Relaxed surfaces of CoMnAl5 (Cmcm)

Miller indices refer to the conventional cell with roughly a = 7.6 Å, b = 13.2 Å, c = 7.7 Å. A slab's termination, or an adsorbate's site, needn't be the most stable one. Unless it was free, the lattice is the bulk crystal's, which may come from another functional.

A (100) slab (120 Al, 24 Co and 24 Mn atoms), relaxed in r2SCAN:
168
Lattice="7.8226 0 0 0 26.3228 0 0 0 26.8732" pbc="T T F"
Mn 1.956 0.557 7.186
Mn 5.867 12.586 7.21
Mn 1.956 13.719 7.186
Mn 5.867 25.747 7.21
Al 4.228 1.388 8.144
Al 7.506 1.388 8.144
Al 0.32 11.753 8.131
Al 3.592 11.753 8.131
Al 4.228 14.549 8.144
Al 7.506 14.549 8.144
Al 0.32 24.915 8.131
Al 3.592 24.915 8.131
Al 1.956 3.009 8.205
Al 5.867 10.138 8.191
Al 1.956 16.171 8.205
Al 5.867 23.299 8.191
Al 0.02 6.577 9.384
Al 3.891 6.577 9.384
Al 0.02 19.738 9.384
Al 3.891 19.738 9.384
Al 4.265 3.934 9.511
Al 7.469 3.934 9.511
Al 0.356 9.23 9.488
Al 3.556 9.23 9.488
Al 4.265 17.095 9.511
Al 7.469 17.095 9.511
Al 0.356 22.391 9.488
Al 3.556 22.391 9.488
Co 5.867 2.208 9.597
Co 1.956 10.954 9.599
Co 5.867 15.369 9.597
Co 1.956 24.115 9.599
Al 1.956 0.39 9.718
Co 1.956 4.919 9.701
Co 5.867 8.223 9.698
Al 5.867 12.779 9.715
Al 1.956 13.551 9.718
Co 1.956 18.08 9.701
Co 5.867 21.384 9.698
Al 5.867 25.94 9.715
Mn 1.956 7.426 10.839
Mn 1.956 20.587 10.839
Mn 5.867 5.811 10.858
Mn 5.867 18.973 10.858
Al 4.345 1.329 11.19
Al 7.389 1.329 11.19
Al 1.956 3.084 11.169
Al 5.867 10.073 11.168
Al 0.448 11.85 11.195
Al 3.463 11.85 11.195
Al 4.345 14.49 11.19
Al 7.389 14.49 11.19
Al 1.956 16.245 11.169
Al 5.867 23.235 11.168
Al 0.448 25.012 11.195
Al 3.463 25.012 11.195
Al 5.867 3.502 11.85
Al 0.462 5.288 11.786
Al 3.449 5.288 11.786
Al 4.354 7.886 11.789
Al 7.38 7.886 11.789
Al 5.867 16.663 11.85
Al 0.462 18.449 11.786
Al 3.449 18.449 11.786
Al 4.354 21.047 11.789
Al 7.38 21.047 11.789
Al 1.956 9.697 11.868
Al 1.956 22.859 11.868
Mn 1.956 0.824 12.139
Mn 5.867 12.342 12.135
Mn 1.956 13.986 12.139
Mn 5.867 25.504 12.135
Al 0 0.006 13.437
Al 3.911 0.006 13.437
Co 5.867 1.633 13.418
Al 0.386 2.66 13.435
Al 3.525 2.66 13.435
Co 1.956 4.445 13.447
Al 1.956 6.988 13.422
Co 5.867 8.728 13.426
Al 4.297 10.512 13.438
Al 7.436 10.512 13.438
Al 0 13.167 13.437
Al 3.911 13.167 13.437
Co 5.867 14.794 13.418
Al 0.386 15.822 13.435
Al 3.525 15.822 13.435
Co 1.956 17.606 13.447
Al 1.956 20.15 13.422
Co 5.867 21.889 13.426
Al 4.297 23.674 13.438
Al 7.436 23.674 13.438
Al 5.867 6.184 13.451
Co 1.956 11.54 13.455
Al 5.867 19.346 13.451
Co 1.956 24.701 13.455
Mn 1.956 0.83 14.738
Mn 5.867 12.348 14.734
Mn 1.956 13.992 14.738
Mn 5.867 25.509 14.734
Al 5.867 3.475 15.005
Al 1.956 9.671 15.023
Al 5.867 16.637 15.005
Al 1.956 22.832 15.023
Al 0.443 5.287 15.085
Al 3.468 5.287 15.085
Al 4.373 7.885 15.088
Al 7.361 7.885 15.088
Al 0.443 18.448 15.085
Al 3.468 18.448 15.085
Al 4.373 21.046 15.088
Al 7.361 21.046 15.088
Al 4.359 1.322 15.678
Al 7.375 1.322 15.678
Al 1.956 3.099 15.705
Al 5.867 10.089 15.704
Al 0.434 11.844 15.684
Al 3.478 11.844 15.684
Al 4.359 14.483 15.678
Al 7.375 14.483 15.678
Al 1.956 16.261 15.705
Al 5.867 23.25 15.704
Al 0.434 25.005 15.684
Al 3.478 25.005 15.684
Mn 5.867 5.747 16.034
Mn 1.956 7.361 16.015
Mn 5.867 18.908 16.034
Mn 1.956 20.522 16.015
Al 1.956 0.394 17.158
Co 1.956 4.95 17.175
Co 5.867 8.254 17.172
Al 5.867 12.783 17.155
Al 1.956 13.555 17.158
Co 1.956 18.111 17.175
Co 5.867 21.415 17.172
Al 5.867 25.944 17.155
Co 5.867 2.219 17.274
Co 1.956 10.965 17.277
Co 5.867 15.38 17.274
Co 1.956 24.126 17.277
Al 4.267 3.942 17.385
Al 7.467 3.942 17.385
Al 0.353 9.239 17.362
Al 3.558 9.239 17.362
Al 4.267 17.104 17.385
Al 7.467 17.104 17.385
Al 0.353 22.4 17.362
Al 3.558 22.4 17.362
Al 3.932 6.595 17.489
Al 7.802 6.595 17.489
Al 3.932 19.757 17.489
Al 7.802 19.757 17.489
Al 4.231 1.419 18.743
Al 7.503 1.419 18.743
Al 1.956 3.035 18.682
Al 5.867 10.163 18.669
Al 0.317 11.785 18.729
Al 3.594 11.785 18.729
Al 4.231 14.581 18.743
Al 7.503 14.581 18.743
Al 1.956 16.196 18.682
Al 5.867 23.324 18.669
Al 0.317 24.946 18.729
Al 3.594 24.946 18.729
Mn 1.956 0.587 19.663
Mn 5.867 12.615 19.688
Mn 1.956 13.748 19.663
Mn 5.867 25.777 19.688
